Relaxed structures: P6422 TaSi2(10-10) on P21/c LaVO4(001)

3 cells of TaSi2(10-10) on 2 of LaVO4(001), with [0001] along [100]; the film is strained by +2.4% and +1.5% in the plane and −0.6% along its normal. The learned potential PET-MAD placed the film on the substrate, for up to three pairs of terminations. DFT then relaxed up to 6 Å on each side of the interface, with the rest of the substrate held and the rest of the film rigid, and the same atoms of each slab alone.

The interface (24 La, 96 O, 54 Si, 27 Ta and 24 V atoms), relaxed in r2SCAN+rVV10:
225
Lattice="6.707 0 0 0 14.5158 0 0 0 46.08" pbc="T T F"
O 3.799 4.621 6.965
O 3.799 11.879 6.965
O 3.355 1.456 7.558
O 1.444 6.176 7.636
O 3.355 8.714 7.558
O 1.444 13.434 7.636
V 2.485 4.872 8.001
V 2.485 12.13 8.001
O 1.301 3.582 8.188
O 1.301 10.84 8.188
La 5.758 4.83 8.376
O 5.638 7.222 8.416
La 5.758 12.088 8.376
O 5.638 14.48 8.416
La 1.194 1.166 8.725
La 1.194 8.424 8.725
V 4.459 1.186 8.76
V 4.459 8.444 8.76
O 5.48 2.527 9.156
O 5.48 9.785 9.156
O 3.42 5.187 9.419
O 3.42 12.445 9.419
O 3.435 0.877 10.101
O 3.435 8.135 10.101
O 1.069 6.583 10.38
O 1.069 13.841 10.38
O 5.733 4.795 10.907
O 5.733 12.053 10.907
O 0.88 2.116 10.96
O 0.88 9.374 10.96
La 3.283 6.136 11.649
V 6.675 6.089 11.556
V 6.675 13.347 11.556
La 3.283 13.394 11.649
O 3.135 3.654 11.89
O 3.135 10.912 11.89
O 5.528 0.034 11.971
La 5.341 2.502 12.048
O 5.528 7.292 11.971
La 5.341 9.759 12.048
V 1.964 2.448 12.233
V 1.964 9.706 12.233
O 2.899 1.128 12.799
O 1.052 5.652 12.775
O 2.899 8.386 12.799
O 1.052 12.91 12.775
O 0.87 2.857 13.459
O 0.87 10.115 13.459
O 5.294 4.401 13.679
O 5.294 11.659 13.679
O 3.265 6.13 14.339
O 3.265 13.388 14.339
O 5.112 1.606 14.363
O 5.112 8.864 14.363
V 4.216 4.827 14.921
V 4.216 12.085 14.921
La 0.826 4.766 15.082
La 0.826 12.023 15.082
O 0.661 7.24 15.225
O 0.661 14.497 15.225
O 3.056 3.611 15.303
O 3.056 10.869 15.303
La 2.89 1.137 15.445
La 2.89 8.395 15.445
V 6.207 1.198 15.606
V 6.207 8.456 15.606
O 0.452 2.501 16.188
O 5.312 5.235 16.164
O 0.452 9.759 16.188
O 5.312 12.493 16.164
O 5.13 0.772 16.848
O 5.13 8.03 16.848
O 2.847 6.486 17.068
O 2.847 13.744 17.068
O 0.817 4.757 17.728
O 0.817 12.015 17.728
O 2.665 2.023 17.752
O 2.665 9.281 17.752
V 1.769 6.06 18.31
V 1.769 13.318 18.31
La 5.086 6.121 18.471
La 5.086 13.379 18.471
O 4.921 3.647 18.614
O 4.921 10.905 18.614
O 0.608 0.018 18.692
O 0.608 7.276 18.692
La 0.443 2.492 18.835
La 0.443 9.75 18.835
V 3.76 2.431 18.996
V 3.76 9.689 18.996
O 4.712 1.128 19.577
O 2.865 5.652 19.554
O 4.712 8.386 19.577
O 2.865 12.91 19.554
O 2.682 2.857 20.238
O 2.682 10.115 20.238
O 0.4 4.401 20.458
O 0.4 11.659 20.458
O 0.217 1.606 21.142
O 5.077 6.13 21.118
O 0.217 8.864 21.142
O 5.077 13.388 21.118
V 6.077 4.868 21.696
V 6.035 12.081 21.696
La 2.74 4.821 21.835
La 2.678 12.074 21.861
O 2.534 7.313 22.018
O 2.387 0.023 22.064
O 4.943 3.655 22.138
O 4.888 10.866 22.088
La 4.643 1.111 22.181
V 1.359 8.524 22.349
V 1.262 1.277 22.433
La 4.74 8.41 22.424
O 0.562 5.357 22.834
O 2.21 2.597 22.933
O 2.287 9.845 22.957
O 0.426 12.449 22.955
O 0.118 0.889 23.667
O 0.339 8.156 23.662
O 4.497 13.503 23.79
O 4.686 6.498 23.955
O 4.394 1.841 24.367
O 4.362 9.312 24.776
O 2.395 12.012 24.807
O 0.305 3.496 24.971
O 2.78 4.818 25.015
La 0.478 6.021 25.086
V 3.502 13.284 25.158
La 0.154 13.409 25.183
V 5.785 2.362 25.321
O 2.377 0.045 25.392
V 3.781 6.165 25.398
O 2.466 7.36 25.465
La 1.986 9.675 25.484
La 2.49 2.47 25.715
V 5.287 9.519 26.223
O 6.423 10.96 26.154
O 6.395 1.041 26.37
O 5.281 5.795 26.37
O 6.419 8.16 26.352
O 4.7 13.042 26.407
O 4.678 3.161 26.473
O 3.682 10.514 26.983
Ta 5.482 11.813 27.895
Ta 5.516 2.092 27.999
Ta 5.446 7.056 27.967
Si 3.175 6.004 28.504
Si 0.951 12.987 28.502
Si 3.298 1 28.572
Si 0.973 3.314 28.574
Si 3.309 10.655 28.671
Si 0.923 8.199 28.817
Si 5.478 9.467 29.083
Si 5.452 4.565 29.17
Si 5.482 14.214 29.205
Ta 0.976 0.956 29.912
Ta 3.237 3.362 29.919
Ta 0.955 5.813 29.852
Ta 3.292 8.266 29.937
Ta 0.989 10.654 29.902
Ta 3.223 13.03 29.873
Si 5.466 2.162 30.715
Si 5.455 7.014 30.718
Si 5.475 11.85 30.691
Si 3.246 5.847 31.243
Si 3.25 1.031 31.268
Si 0.974 3.303 31.282
Si 0.991 8.16 31.328
Si 3.244 10.708 31.328
Si 0.969 13 31.264
Ta 5.468 4.589 31.951
Ta 5.462 9.424 31.969
Ta 5.468 14.264 31.973
Si 0.998 1.026 32.591
Si 3.215 3.32 32.578
Si 1 5.853 32.578
Si 3.235 8.152 32.601
Si 0.995 10.695 32.594
Si 3.216 13.006 32.575
Si 5.464 2.168 33.281
Si 5.47 6.999 33.282
Si 5.459 11.853 33.273
Ta 3.237 0.961 34.009
Ta 0.983 3.379 34.007
Ta 3.237 5.799 34.009
Ta 0.983 8.218 34.007
Ta 3.237 10.638 34.009
Ta 0.983 13.057 34.007
Si 5.466 4.591 34.765
Si 5.466 9.429 34.765
Si 5.466 14.268 34.765
Si 0.973 0.906 35.371
Si 3.252 3.435 35.368
Si 0.973 5.745 35.371
Si 3.252 8.274 35.368
Si 0.973 10.584 35.371
Si 3.252 13.112 35.368
Ta 5.463 2.171 36.017
Ta 5.463 7.01 36.017
Ta 5.463 11.848 36.017
Si 3.195 0.89 36.624
Si 1.029 3.45 36.624
Si 3.195 5.728 36.624
Si 1.029 8.288 36.624
Si 3.195 10.567 36.624
Si 1.029 13.127 36.624
Si 5.465 4.596 37.421
Si 5.465 9.434 37.421
Si 5.465 14.273 37.421
Ta 0.979 1.014 38.064
Ta 3.248 3.329 38.059
Ta 0.979 5.852 38.064
Ta 3.248 8.168 38.059
Ta 0.979 10.691 38.064
Ta 3.248 13.006 38.059
Si 5.465 2.174 38.755
Si 5.465 7.012 38.755
Si 5.465 11.851 38.755
Si 3.434 0.802 39.146
Si 0.799 3.542 39.139
Si 3.434 5.641 39.146
Si 0.799 8.38 39.139
Si 3.434 10.48 39.146
Si 0.799 13.219 39.139

The strained slab of P6422 TaSi2(10-10) alone (54 Si and 27 Ta atoms), relaxed in r2SCAN+rVV10:
81
Lattice="6.707 0 0 0 14.5158 0 0 0 24" pbc="T T F"
Ta 5.503 2.197 6.483
Ta 5.502 7.035 6.484
Ta 5.503 11.874 6.484
Si 3.264 1.13 6.805
Si 1.04 3.25 6.796
Si 3.264 5.969 6.805
Si 1.038 8.09 6.797
Si 3.265 10.807 6.806
Si 1.039 12.928 6.796
Si 5.498 4.616 7.468
Si 5.498 9.454 7.468
Si 5.498 14.293 7.468
Ta 1.017 0.968 8.213
Ta 3.276 3.422 8.211
Ta 1.017 5.806 8.213
Ta 3.276 8.261 8.211
Ta 1.017 10.645 8.213
Ta 3.276 13.099 8.211
Si 5.501 2.196 9.059
Si 5.5 7.034 9.059
Si 5.501 11.873 9.059
Si 3.281 1.056 9.586
Si 1.012 3.334 9.583
Si 3.281 5.895 9.586
Si 1.012 8.173 9.583
Si 3.281 10.733 9.586
Si 1.012 13.012 9.583
Ta 5.501 4.615 10.293
Ta 5.501 9.454 10.293
Ta 5.501 14.293 10.293
Si 1.041 1.047 10.905
Si 3.253 3.345 10.903
Si 1.041 5.885 10.904
Si 3.253 8.183 10.903
Si 1.041 10.724 10.904
Si 3.253 13.022 10.903
Si 5.5 2.196 11.612
Si 5.5 7.035 11.612
Si 5.5 11.873 11.612
Ta 3.274 0.987 12.333
Ta 1.02 3.405 12.331
Ta 3.274 5.825 12.333
Ta 1.02 8.244 12.331
Ta 3.274 10.664 12.333
Ta 1.02 13.082 12.331
Si 5.503 4.617 13.089
Si 5.503 9.455 13.089
Si 5.503 14.294 13.089
Si 1.009 0.932 13.695
Si 3.289 3.461 13.692
Si 1.009 5.771 13.695
Si 3.289 8.3 13.692
Si 1.009 10.61 13.695
Si 3.289 13.138 13.692
Ta 5.5 2.197 14.341
Ta 5.5 7.035 14.341
Ta 5.5 11.874 14.341
Si 3.232 0.916 14.948
Si 1.066 3.476 14.948
Si 3.232 5.754 14.948
Si 1.066 8.314 14.948
Si 3.232 10.593 14.948
Si 1.066 13.153 14.948
Si 5.501 4.621 15.745
Si 5.501 9.46 15.745
Si 5.501 14.299 15.745
Ta 1.015 1.039 16.388
Ta 3.284 3.355 16.383
Ta 1.015 5.878 16.388
Ta 3.284 8.194 16.383
Ta 1.015 10.717 16.388
Ta 3.284 13.032 16.383
Si 5.502 2.199 17.079
Si 5.502 7.038 17.079
Si 5.502 11.877 17.079
Si 3.471 0.828 17.47
Si 0.836 3.568 17.462
Si 3.471 5.667 17.47
Si 0.836 8.406 17.462
Si 3.471 10.506 17.47
Si 0.836 13.245 17.462

The interface (24 La, 96 O, 54 Si, 27 Ta and 24 V atoms), relaxed in r2SCAN+rVV10:
225
Lattice="6.707 0 0 0 14.5158 0 0 0 46.08" pbc="T T F"
O 3.799 4.621 6.809
O 3.799 11.879 6.809
O 3.355 1.456 7.402
O 3.355 8.714 7.402
O 1.444 6.176 7.48
O 1.444 13.434 7.48
V 2.485 4.872 7.846
V 2.485 12.13 7.846
O 1.301 3.582 8.033
O 1.301 10.84 8.033
La 5.758 4.83 8.221
La 5.758 12.088 8.221
O 5.638 7.222 8.26
O 5.638 14.48 8.26
La 1.194 1.166 8.57
V 4.459 1.186 8.604
La 1.194 8.424 8.57
V 4.459 8.444 8.604
O 5.48 2.527 9.001
O 5.48 9.785 9.001
O 3.42 5.187 9.264
O 3.42 12.445 9.264
O 3.435 0.877 9.945
O 3.435 8.135 9.945
O 1.069 6.583 10.224
O 1.069 13.841 10.224
O 0.88 2.116 10.805
O 5.733 4.795 10.751
O 0.88 9.374 10.805
O 5.733 12.053 10.751
V 6.675 6.089 11.4
V 6.675 13.347 11.4
La 3.283 6.136 11.493
La 3.283 13.394 11.493
O 3.135 3.654 11.734
O 3.135 10.912 11.734
O 5.528 0.034 11.815
O 5.528 7.292 11.815
La 5.341 2.502 11.892
La 5.341 9.759 11.892
V 1.964 2.448 12.078
V 1.964 9.706 12.078
O 2.899 1.128 12.643
O 1.052 5.652 12.619
O 2.899 8.386 12.643
O 1.052 12.91 12.619
O 0.87 2.857 13.304
O 0.87 10.115 13.304
O 5.294 4.401 13.523
O 5.294 11.659 13.523
O 5.112 1.606 14.207
O 3.265 6.13 14.184
O 5.112 8.864 14.207
O 3.265 13.388 14.184
V 4.216 4.827 14.765
V 4.216 12.085 14.765
La 0.826 4.766 14.926
La 0.826 12.023 14.926
O 3.056 3.611 15.147
O 0.661 7.24 15.069
O 3.056 10.869 15.147
O 0.661 14.497 15.069
La 2.89 1.137 15.29
La 2.89 8.395 15.29
V 6.207 1.198 15.451
V 6.207 8.456 15.451
O 0.452 2.501 16.033
O 5.312 5.235 16.009
O 0.452 9.759 16.033
O 5.312 12.493 16.009
O 5.13 0.772 16.693
O 5.13 8.03 16.693
O 2.847 6.486 16.913
O 2.847 13.744 16.913
O 2.665 2.023 17.597
O 0.817 4.757 17.573
O 2.665 9.281 17.597
O 0.817 12.015 17.573
V 1.769 6.06 18.155
V 1.769 13.318 18.155
La 5.086 6.121 18.316
La 5.086 13.379 18.316
O 0.608 0.018 18.536
O 4.921 3.647 18.458
O 0.608 7.276 18.536
O 4.921 10.905 18.458
La 0.443 2.492 18.679
La 0.443 9.75 18.679
V 3.76 2.431 18.84
V 3.76 9.689 18.84
O 4.712 1.128 19.422
O 2.865 5.652 19.398
O 4.712 8.386 19.422
O 2.865 12.91 19.398
O 2.682 2.857 20.082
O 2.682 10.115 20.082
O 0.4 4.401 20.302
O 0.4 11.659 20.302
O 0.217 1.606 20.986
O 5.077 6.13 20.962
O 0.217 8.864 20.986
O 5.077 13.388 20.962
V 6.022 4.807 21.534
V 6.033 12.084 21.545
La 2.661 4.797 21.716
La 2.655 12.031 21.686
O 2.446 7.281 21.808
O 2.447 14.503 21.845
O 4.87 3.579 21.94
O 4.866 10.87 21.874
La 4.687 8.355 22.029
La 4.686 1.107 22.149
V 1.287 1.195 22.238
V 1.262 8.456 22.232
O 0.439 5.167 22.761
O 0.427 12.474 22.808
O 2.273 2.48 22.869
O 2.074 9.831 22.894
O 0.095 7.918 23.328
O 0.149 0.74 23.435
O 4.488 6.287 23.537
O 4.483 13.473 23.692
O 4.404 9.361 24.242
O 2.444 4.788 24.638
O 4.515 1.7 24.698
V 3.471 6.167 24.907
O 2.407 12.027 24.915
La 0.068 6.078 24.994
V 3.443 13.395 25.048
O 2.275 7.401 25.068
La 0.102 13.382 25.078
O 2.264 0.105 25.169
O 6.629 3.598 25.275
La 2.16 2.534 25.395
La 1.959 9.695 25.429
O 6.404 11.01 25.391
V 5.392 9.613 25.588
V 5.488 2.466 25.877
O 6.535 8.415 25.865
O 4.568 6.128 26.151
O 0.092 1.202 26.388
O 4.58 13.401 26.42
O 4.143 3.497 26.546
O 4.021 9.401 26.772
Si 0.178 1.12 28.115
Si 4.445 13.568 28.147
Si 4.207 3.84 28.223
Si 0.275 6.03 28.175
Si 4.217 8.76 28.349
Si 0.261 10.914 28.357
Si 2.337 12.289 28.712
Si 2.221 2.456 28.796
Si 2.243 7.36 28.803
Ta 4.541 1.375 29.443
Ta 6.678 3.703 29.441
Ta 4.534 6.191 29.439
Ta 6.684 8.549 29.443
Ta 0.048 13.384 29.442
Ta 4.543 11.072 29.532
Si 2.287 0.125 30.147
Si 2.252 4.974 30.077
Si 2.302 9.77 30.121
Si 0.056 6.103 30.821
Si 0.049 1.262 30.853
Si 4.499 3.837 30.866
Si 4.524 8.669 30.917
Si 0.077 10.932 30.87
Si 4.529 13.51 30.855
Ta 2.277 2.539 31.496
Ta 2.28 7.376 31.518
Ta 2.305 12.21 31.487
Si 4.521 1.286 32.131
Si 0.051 3.806 32.117
Si 4.525 6.114 32.114
Si 0.06 8.639 32.139
Si 4.525 10.965 32.148
Si 0.058 13.474 32.134
Si 2.29 0.121 32.768
Si 2.282 4.956 32.776
Si 2.287 9.802 32.786
Ta 0.063 1.328 33.547
Ta 4.516 3.748 33.545
Ta 0.063 6.167 33.547
Ta 4.516 8.587 33.545
Ta 0.063 11.005 33.547
Ta 4.516 13.425 33.545
Si 2.291 2.539 34.297
Si 2.291 7.377 34.297
Si 2.291 12.216 34.297
Si 4.53 1.392 34.933
Si 0.049 3.683 34.932
Si 4.53 6.23 34.933
Si 0.049 8.521 34.932
Si 4.53 11.069 34.933
Si 0.049 13.36 34.932
Ta 2.29 0.118 35.562
Ta 2.29 4.957 35.562
Ta 2.29 9.795 35.562
Si 0.052 1.368 36.256
Si 4.526 3.703 36.257
Si 0.052 6.207 36.256
Si 4.526 8.541 36.257
Si 0.052 11.045 36.256
Si 4.526 13.38 36.257
Si 2.288 2.536 36.791
Si 2.288 7.374 36.791
Si 2.288 12.213 36.791
Ta 4.505 1.331 37.629
Ta 0.071 3.744 37.624
Ta 4.505 6.17 37.629
Ta 0.071 8.582 37.624
Ta 4.505 11.009 37.629
Ta 0.071 13.421 37.624
Si 2.287 0.111 38.44
Si 2.287 4.949 38.44
Si 2.287 9.788 38.44
Si 0.045 1.443 39.005
Si 4.583 3.622 39.026
Si 0.045 6.281 39.005
Si 4.583 8.46 39.026
Si 0.045 11.12 39.005
Si 4.583 13.299 39.026
Ta 2.316 2.53 39.353
Ta 2.316 7.368 39.353
Ta 2.316 12.207 39.353

The strained slab of P6422 TaSi2(10-10) alone (54 Si and 27 Ta atoms), relaxed in r2SCAN+rVV10:
81
Lattice="6.707 0 0 0 14.5158 0 0 0 24" pbc="T T F"
Si 0.264 1.19 6.441
Si 4.285 3.869 6.442
Si 0.265 6.029 6.442
Si 4.285 8.707 6.441
Si 0.264 10.868 6.442
Si 4.285 13.546 6.441
Si 2.274 2.53 6.92
Si 2.275 7.369 6.92
Si 2.275 12.207 6.92
Ta 4.518 1.365 7.569
Ta 0.03 3.694 7.568
Ta 4.519 6.204 7.569
Ta 0.03 8.533 7.568
Ta 4.519 11.042 7.569
Ta 0.03 13.372 7.568
Si 2.274 0.111 8.265
Si 2.274 4.95 8.265
Si 2.274 9.788 8.265
Si 0.048 1.257 8.966
Si 4.501 3.804 8.966
Si 0.048 6.095 8.967
Si 4.501 8.642 8.965
Si 0.048 10.934 8.966
Si 4.501 13.481 8.965
Ta 2.275 2.531 9.657
Ta 2.275 7.37 9.657
Ta 2.275 12.208 9.657
Si 4.503 1.268 10.249
Si 0.047 3.795 10.249
Si 4.502 6.107 10.249
Si 0.046 8.634 10.249
Si 4.503 10.945 10.249
Si 0.046 13.473 10.249
Si 2.273 0.112 10.915
Si 2.273 4.951 10.915
Si 2.273 9.79 10.915
Ta 0.048 1.322 11.666
Ta 4.5 3.742 11.664
Ta 0.048 6.161 11.666
Ta 4.5 8.581 11.664
Ta 0.048 10.999 11.666
Ta 4.5 13.419 11.664
Si 2.276 2.533 12.416
Si 2.276 7.371 12.416
Si 2.276 12.21 12.416
Si 4.514 1.385 13.052
Si 0.033 3.677 13.051
Si 4.514 6.224 13.052
Si 0.033 8.515 13.051
Si 4.514 11.063 13.052
Si 0.033 13.354 13.051
Ta 2.274 0.112 13.68
Ta 2.274 4.951 13.68
Ta 2.274 9.789 13.68
Si 0.036 1.362 14.375
Si 4.51 3.697 14.376
Si 0.036 6.201 14.375
Si 4.51 8.535 14.376
Si 0.036 11.039 14.375
Si 4.51 13.374 14.376
Si 2.272 2.53 14.91
Si 2.272 7.368 14.91
Si 2.272 12.207 14.91
Ta 4.489 1.325 15.748
Ta 0.056 3.737 15.743
Ta 4.489 6.164 15.748
Ta 0.056 8.576 15.743
Ta 4.489 11.003 15.748
Ta 0.056 13.415 15.743
Si 2.271 0.105 16.559
Si 2.271 4.943 16.559
Si 2.271 9.782 16.559
Si 0.029 1.437 17.124
Si 4.567 3.616 17.145
Si 0.029 6.275 17.124
Si 4.567 8.454 17.145
Si 0.029 11.114 17.124
Si 4.567 13.293 17.145
Ta 2.301 2.524 17.472
Ta 2.301 7.362 17.472
Ta 2.301 12.201 17.472
